Relaxed structures: R-3m CuRhO2(10-14) on I-42d AgAlTe2(101)

2 cells of CuRhO2(10-14) on 1 of AgAlTe2(101), with [1-210] along [010]; the film is strained by +3.2% and +1.4% in the plane and −2.8% along its normal. The learned potential PET-MAD placed the film on the substrate, for up to three pairs of terminations. DFT then relaxed up to 6 Å on each side of the interface, with the rest of the substrate held and the rest of the film rigid, and the same atoms of each slab alone.

The interface (8 Ag, 8 Al, 20 Cu, 40 O, 20 Rh and 16 Te atoms), relaxed in r2SCAN+rVV10:
112
Lattice="6.3378 0 0 3.1689 6.7986 0 0 0 56" pbc="T T F"
Te 4.115 3.923 6.506
Ag 6.101 2.425 7.324
Ag 5.958 5.281 7.976
Te 1.749 1.103 8.436
Al 3.259 3.264 8.853
Te 8.097 5.293 9.676
Al 6.354 0.611 10.355
Te 4.763 2.606 10.926
Ag 6.338 4.735 11.758
Te 1.456 0.005 12.459
Ag 3.169 2.074 13.159
Te 7.922 4.203 13.974
Al 3.169 6.212 14.561
Te 4.882 1.482 15.262
Al 6.338 3.551 15.963
Te 4.753 5.56 16.55
Ag 3.169 0.89 17.365
Te 1.456 2.959 18.066
Ag 3.169 5.028 18.767
Te 4.753 0.359 19.581
Al 6.338 2.368 20.168
Te 4.882 4.436 20.869
Al 6.338 6.505 21.57
Te 1.584 1.716 22.157
Ag 2.81 4.089 22.743
Te 7.707 6.111 23.833
Ag 6.547 1.21 24.54
Te 4.844 3.454 24.572
Al 5.974 5.386 25.935
Te 2.193 1.105 26.575
Al 4.124 3.138 27.008
O 5.565 4.408 27.429
Te 8.661 6.691 27.448
O 2.738 4.031 27.651
Rh 7.372 4.757 28.677
Rh 4.051 5.064 28.786
Cu 0.946 1.197 28.887
Cu 4.634 1.52 28.966
O 7.317 2.914 29.783
O 4.233 3.118 29.756
O 5.852 5.308 29.962
O 2.481 5.2 30.052
Cu 2.712 0.068 30.884
Cu 5.674 0.051 30.921
Rh 2.586 3.404 30.97
Rh 5.79 3.473 30.985
O 2.626 1.588 31.891
O 5.766 1.623 31.885
O 4.168 3.816 32.237
O 7.382 3.783 32.247
Rh 1.027 1.96 33.149
Rh 4.194 1.98 33.152
Cu 4.158 5.351 33.2
Cu 7.398 5.35 33.185
O 1.026 0.136 34.086
O 4.195 0.136 34.086
O 2.611 2.357 34.401
O 5.78 2.357 34.401
Rh 2.61 0.532 35.341
Rh 5.779 0.532 35.341
Cu 2.613 3.935 35.337
Cu 5.782 3.935 35.337
O 2.61 5.509 36.28
O 5.779 5.509 36.28
O 1.026 0.93 36.595
O 4.195 0.93 36.595
Cu 4.197 2.509 37.531
Cu 7.366 2.509 37.531
Rh 4.195 5.905 37.535
Rh 7.363 5.905 37.535
O 4.195 4.082 38.474
O 7.364 4.082 38.474
O 5.78 6.303 38.789
O 8.949 6.303 38.789
Cu 2.613 1.082 39.725
Cu 5.781 1.082 39.725
Rh 2.61 4.478 39.729
Rh 5.779 4.478 39.729
O 2.61 2.655 40.667
O 5.779 2.655 40.667
O 4.195 4.876 40.983
O 7.364 4.876 40.983
Rh 4.195 3.052 41.922
Rh 7.363 3.052 41.922
Cu 4.197 6.454 41.918
Cu 7.366 6.454 41.918
O 1.026 1.229 42.861
O 4.195 1.229 42.861
O 2.611 3.45 43.176
O 5.78 3.45 43.176
Rh 2.61 1.625 44.116
Rh 5.779 1.625 44.116
Cu 2.613 5.028 44.112
Cu 5.782 5.028 44.112
O 5.779 6.601 45.05
O 8.948 6.601 45.05
O 1.025 2.026 45.343
O 4.194 2.026 45.343
Cu 4.196 3.651 46.23
Cu 7.364 3.651 46.23
Rh 1.025 0.216 46.335
Rh 4.194 0.216 46.335
O 4.194 5.227 47.179
O 7.363 5.227 47.179
O 2.609 0.704 47.482
O 5.778 0.704 47.482
Cu 2.614 2.463 47.894
Cu 5.782 2.463 47.894
Rh 2.61 4.785 48.453
Rh 5.778 4.785 48.453
O 4.193 4.609 49.504
O 7.362 4.609 49.504

The strained slab of R-3m CuRhO2(10-14) alone (20 Cu, 40 O and 20 Rh atoms), relaxed in r2SCAN+rVV10:
80
Lattice="6.3378 0 0 3.1689 6.7986 0 0 0 35.84" pbc="T T F"
O 5.788 5.766 7.07
O 8.957 5.767 7.07
Rh 4.203 5.565 8.091
Rh 7.373 5.564 8.09
Cu 1.035 1.106 8.656
Cu 4.204 1.105 8.656
O 4.204 2.887 9.05
O 7.372 2.888 9.049
O 2.619 5.167 9.381
O 5.788 5.167 9.38
Rh 2.619 3.362 10.217
Rh 5.788 3.362 10.217
Cu 5.788 6.737 10.335
Cu 8.957 6.737 10.335
O 2.619 1.56 11.217
O 5.788 1.56 11.217
O 4.204 3.785 11.494
O 7.372 3.786 11.495
Rh 1.035 1.968 12.442
Rh 4.203 1.968 12.442
Cu 4.203 5.356 12.434
Cu 7.372 5.356 12.434
O 1.034 0.13 13.376
O 4.203 0.13 13.376
O 2.619 2.351 13.691
O 5.788 2.351 13.691
Rh 2.619 0.526 14.631
Rh 5.787 0.526 14.631
Cu 2.621 3.929 14.627
Cu 5.79 3.929 14.627
O 2.619 5.502 15.57
O 5.787 5.502 15.57
O 1.035 0.924 15.885
O 4.204 0.924 15.885
Cu 4.205 2.502 16.821
Cu 7.374 2.502 16.821
Rh 4.203 5.899 16.825
Rh 7.372 5.899 16.825
O 4.203 4.076 17.764
O 7.372 4.076 17.764
O 5.788 6.297 18.079
O 8.957 6.297 18.079
Cu 2.621 1.076 19.014
Cu 5.79 1.076 19.014
Rh 2.619 4.472 19.018
Rh 5.787 4.472 19.018
O 2.619 2.649 19.957
O 5.787 2.649 19.957
O 4.204 4.87 20.272
O 7.373 4.87 20.272
Rh 4.203 3.046 21.212
Rh 7.372 3.046 21.212
Cu 4.205 6.448 21.208
Cu 7.374 6.448 21.208
O 1.034 1.223 22.151
O 4.203 1.223 22.151
O 2.619 3.444 22.466
O 5.788 3.444 22.466
Rh 2.619 1.619 23.406
Rh 5.787 1.619 23.406
Cu 2.621 5.022 23.402
Cu 5.79 5.022 23.402
O 5.788 6.595 24.34
O 8.957 6.595 24.34
O 1.034 2.02 24.633
O 4.202 2.02 24.633
Cu 4.204 3.645 25.519
Cu 7.373 3.645 25.519
Rh 1.034 0.21 25.625
Rh 4.203 0.21 25.625
O 4.202 5.221 26.469
O 7.371 5.221 26.469
O 2.617 0.698 26.772
O 5.786 0.698 26.772
Cu 2.622 2.457 27.184
Cu 5.791 2.457 27.184
Rh 2.618 4.779 27.743
Rh 5.787 4.779 27.743
O 4.201 4.603 28.793
O 7.37 4.603 28.793

The interface (8 Ag, 8 Al, 20 Cu, 40 O, 20 Rh and 16 Te atoms), relaxed in r2SCAN+rVV10:
112
Lattice="6.3378 0 0 3.1689 6.7986 0 0 0 57.6" pbc="T T F"
Te 1.656 1.178 6.942
Te 7.972 5.383 7.9
Al 2.753 3.091 8.194
Al 6.342 0.51 8.819
Te 4.884 2.64 9.548
Ag 6.484 4.862 10.197
Te 4.602 6.777 10.969
Ag 3.149 2.061 11.648
Te 7.922 4.203 12.49
Al 3.169 6.212 13.077
Te 4.882 1.482 13.778
Al 6.338 3.551 14.479
Te 4.753 5.56 15.066
Ag 3.169 0.89 15.881
Te 1.456 2.959 16.582
Ag 3.169 5.028 17.283
Te 4.753 0.359 18.097
Al 6.338 2.368 18.684
Te 4.882 4.436 19.385
Al 6.338 6.505 20.086
Te 1.584 1.716 20.674
Ag 3.169 3.845 21.488
Te 7.794 5.913 22.189
Ag 6.338 1.184 22.89
Te 4.729 3.29 23.67
Al 6.281 5.31 24.248
Te 1.693 0.577 25.039
Al 3.215 2.643 25.704
Te 7.898 4.639 26.181
Ag 6.176 0.179 27.017
Te 4.303 1.986 27.965
Ag 6.003 3.996 28.114
O 3.368 5.765 28.906
O 6.591 5.863 28.882
Rh 4.968 5.947 29.996
Rh 8.152 5.784 30.073
Cu 1.775 3.367 30.419
Cu 4.909 3.462 30.402
O 1.776 1.57 30.909
O 4.961 1.692 31.014
O 3.393 6.128 31.322
O 6.55 6.141 31.29
Rh 3.375 1.154 32.129
Rh 6.534 1.156 32.134
Cu 3.395 4.548 32.225
Cu 6.514 4.555 32.195
O 3.364 2.951 33.109
O 6.528 2.959 33.105
O 1.787 0.734 33.403
O 4.949 0.746 33.412
Rh 1.777 2.557 34.34
Rh 4.948 2.562 34.344
Cu 4.954 5.97 34.345
Cu 8.11 5.977 34.352
O 4.946 4.397 35.276
O 8.115 4.397 35.276
O 3.362 2.176 35.592
O 6.531 2.176 35.592
Cu 3.364 0.598 36.527
Cu 6.533 0.598 36.527
Rh 3.361 4.001 36.531
Rh 6.53 4.001 36.531
O 3.361 5.823 37.47
O 6.53 5.823 37.47
O 1.778 3.603 37.785
O 4.946 3.603 37.785
Cu 1.779 2.025 38.721
Cu 4.948 2.025 38.721
Rh 4.946 5.427 38.725
Rh 8.115 5.427 38.725
O 1.777 0.451 39.664
O 4.946 0.451 39.664
O 3.362 5.029 39.979
O 6.531 5.029 39.979
Rh 0.192 0.055 40.919
Rh 3.361 0.055 40.919
Cu 3.364 3.451 40.915
Cu 6.533 3.451 40.915
O 3.361 1.878 41.858
O 6.53 1.878 41.858
O 4.946 6.456 42.173
O 8.115 6.456 42.173
Rh 1.777 1.482 43.113
Rh 4.946 1.482 43.113
Cu 4.948 4.878 43.108
Cu 8.117 4.878 43.108
O 1.777 3.304 44.051
O 4.946 3.304 44.051
O 3.362 1.084 44.366
O 6.531 1.084 44.366
Rh 3.361 2.908 45.306
Rh 6.53 2.908 45.306
Cu 3.364 6.304 45.302
Cu 6.533 6.304 45.302
O 3.362 4.731 46.241
O 6.53 4.731 46.241
O 1.776 2.507 46.534
O 4.945 2.507 46.534
Cu 1.778 0.882 47.42
Cu 4.947 0.882 47.42
Rh 4.946 4.317 47.525
Rh 8.114 4.317 47.525
O 4.945 6.105 48.369
O 8.114 6.105 48.369
O 3.36 3.83 48.672
O 6.529 3.83 48.672
Cu 3.365 2.07 49.085
Cu 6.534 2.07 49.085
Rh 3.361 6.547 49.643
Rh 6.529 6.547 49.643
O 4.944 6.723 50.694
O 8.113 6.723 50.694
